Relaxed structures: AlSb/In0.1875Al0.25Ga0.5625Sb on GaSb(110)

Each layer is strained to the substrate's lattice, and an alloy is one quasirandom cell.

Bulk In0.1875Al0.25Ga0.5625Sb, strained in its (110) plane (4 Al, 9 Ga, 3 In and 16 Sb atoms), relaxed in r2SCAN+rVV10:
32
Lattice="8.6394 0 0 0 12.218 0 0 0 8.8548" pbc="T T T"
Sb 6.388 4.581 1.022
In 0.01 0 1.092
Sb 2.248 4.495 1.121
In 0.023 6.149 1.1
Ga 4.294 6.143 1.101
Sb 2.234 10.576 1.098
Sb 6.395 10.604 1.119
Ga 4.299 12.189 1.096
Sb 4.237 1.413 3.329
Sb 4.319 7.606 3.332
Sb 0.093 1.532 3.404
Ga 2.205 3.069 3.352
In 6.446 3.079 3.351
Sb 0 7.705 3.408
Ga 2.193 9.168 3.351
Ga 6.446 9.17 3.35
Sb 2.18 4.597 5.526
Ga 0.028 6.15 5.542
Ga 4.303 6.15 5.543
Sb 2.181 10.668 5.546
Sb 6.459 10.698 5.522
Al 0.016 12.206 5.545
Ga 4.304 12.198 5.542
Sb 6.473 4.685 5.616
Sb 4.317 1.469 7.735
Sb 8.636 1.594 7.66
Al 2.196 3.065 7.722
Al 6.439 3.067 7.715
Sb 4.297 7.614 7.74
Sb 0.019 7.718 7.659
Ga 2.193 9.171 7.72
Al 6.444 9.175 7.719

A superlattice of the two layers (40 Al, 18 Ga, 6 In and 64 Sb atoms), relaxed in r2SCAN:
128
Lattice="8.6394 0 0 0 12.218 0 0 0 35.2483" pbc="T T T"
Al -0.001 0.016 1.084
Al 4.322 0.018 1.062
Sb 2.161 4.575 1.071
Sb 6.478 4.579 1.101
Al 0.002 6.117 1.086
Al 4.318 6.12 1.077
Sb 2.161 10.698 1.074
Sb 6.48 10.691 1.068
Sb -0.001 1.526 3.276
Sb 4.319 1.523 3.265
Al 2.16 3.066 3.268
Al 6.478 3.065 3.286
Sb 0 7.637 3.271
Sb 4.318 7.636 3.268
Al 2.16 9.179 3.264
Al 6.478 9.178 3.263
Al 4.317 0.011 5.459
Al 8.638 0.011 5.462
Sb 2.158 4.58 5.461
Sb 6.477 4.584 5.468
Al 4.316 6.124 5.461
Al 8.638 6.123 5.46
Sb 2.158 10.689 5.459
Sb 6.477 10.688 5.46
Sb 8.637 1.527 7.649
Sb 8.637 7.638 7.647
Sb 4.317 1.523 7.654
Al 2.159 3.067 7.656
Al 6.475 3.066 7.653
Sb 4.316 7.635 7.654
Al 2.158 9.177 7.652
Al 6.475 9.176 7.655
Al 4.316 0.011 9.849
Al 8.637 0.009 9.834
Sb 6.475 4.584 9.838
Al 4.315 6.125 9.849
Al 8.637 6.121 9.833
Sb 2.157 10.687 9.845
Sb 2.157 4.58 9.85
Sb 6.476 10.687 9.851
Sb 4.316 1.531 12.039
Sb 8.635 1.52 12.021
Al 2.153 3.065 12.045
Al 6.479 3.064 12.019
Sb 4.315 7.642 12.042
Sb 8.637 7.628 12.024
Al 2.153 9.177 12.041
Al 6.479 9.175 12.048
Al 4.318 0.013 14.227
Al 8.633 0.014 14.215
Sb 2.164 4.574 14.245
Sb 6.469 4.573 14.206
Al 4.317 6.111 14.221
Al 8.635 6.109 14.211
Sb 2.162 10.702 14.227
Sb 6.469 10.69 14.245
Sb -0.001 7.705 16.332
Sb 8.637 1.588 16.354
Al 2.196 3.054 16.44
Al 6.436 3.053 16.39
Sb 4.309 7.59 16.433
Al 2.189 9.166 16.402
Al 6.44 9.167 16.438
Sb 4.315 1.461 16.461
Sb 6.392 4.577 18.55
In 0.024 6.15 18.644
In 0.016 12.207 18.641
Sb 2.248 4.494 18.683
Ga 4.298 6.136 18.66
Sb 2.238 10.558 18.662
Sb 6.396 10.599 18.685
Ga 4.297 12.178 18.669
Sb 4.241 1.412 20.89
Ga 2.208 3.066 20.912
In 6.452 3.077 20.887
Sb 4.322 7.598 20.892
Ga 2.194 9.158 20.917
Ga 6.447 9.165 20.913
Sb 0.098 1.525 20.954
Sb 0 7.697 20.963
Sb 2.183 4.591 23.086
Ga 0.029 6.142 23.1
Ga 4.308 6.143 23.101
Sb 2.181 10.665 23.105
Sb 6.463 10.693 23.083
Al 0.017 12.204 23.101
Ga 4.307 12.195 23.101
Sb 6.475 4.672 23.166
Sb -0.001 1.588 25.221
Sb 0.021 7.709 25.222
Sb 4.319 1.467 25.293
Al 2.197 3.059 25.279
Al 6.442 3.061 25.272
Sb 4.302 7.611 25.297
Ga 2.195 9.166 25.277
Al 6.449 9.17 25.277
Sb 6.391 4.569 27.441
In 0.012 0.004 27.519
Sb 2.25 4.488 27.53
In 0.024 6.144 27.526
Ga 4.298 6.133 27.509
Sb 2.235 10.572 27.512
Sb 6.398 10.602 27.527
Ga 4.3 12.183 27.506
Sb 4.238 1.402 29.741
Sb 4.322 7.593 29.742
Sb 0.097 1.533 29.838
Ga 2.211 3.066 29.763
In 6.443 3.078 29.783
Sb 0 7.706 29.837
Ga 2.198 9.161 29.763
Ga 6.444 9.167 29.755
Sb 2.175 4.598 31.929
Sb 6.469 10.693 31.923
Ga 0.031 6.156 31.977
Ga 4.305 6.156 31.967
Sb 2.174 10.65 31.963
Al 0.021 12.201 31.974
Ga 4.303 12.191 31.958
Sb 6.482 4.685 32.053
Sb 0 1.525 34.144
Sb 4.322 1.529 34.109
Al 2.16 3.069 34.118
Sb 4.31 7.654 34.146
Al 6.483 9.179 34.118
Al 6.481 3.073 34.159
Sb 0.016 7.647 34.16
Ga 2.163 9.174 34.156
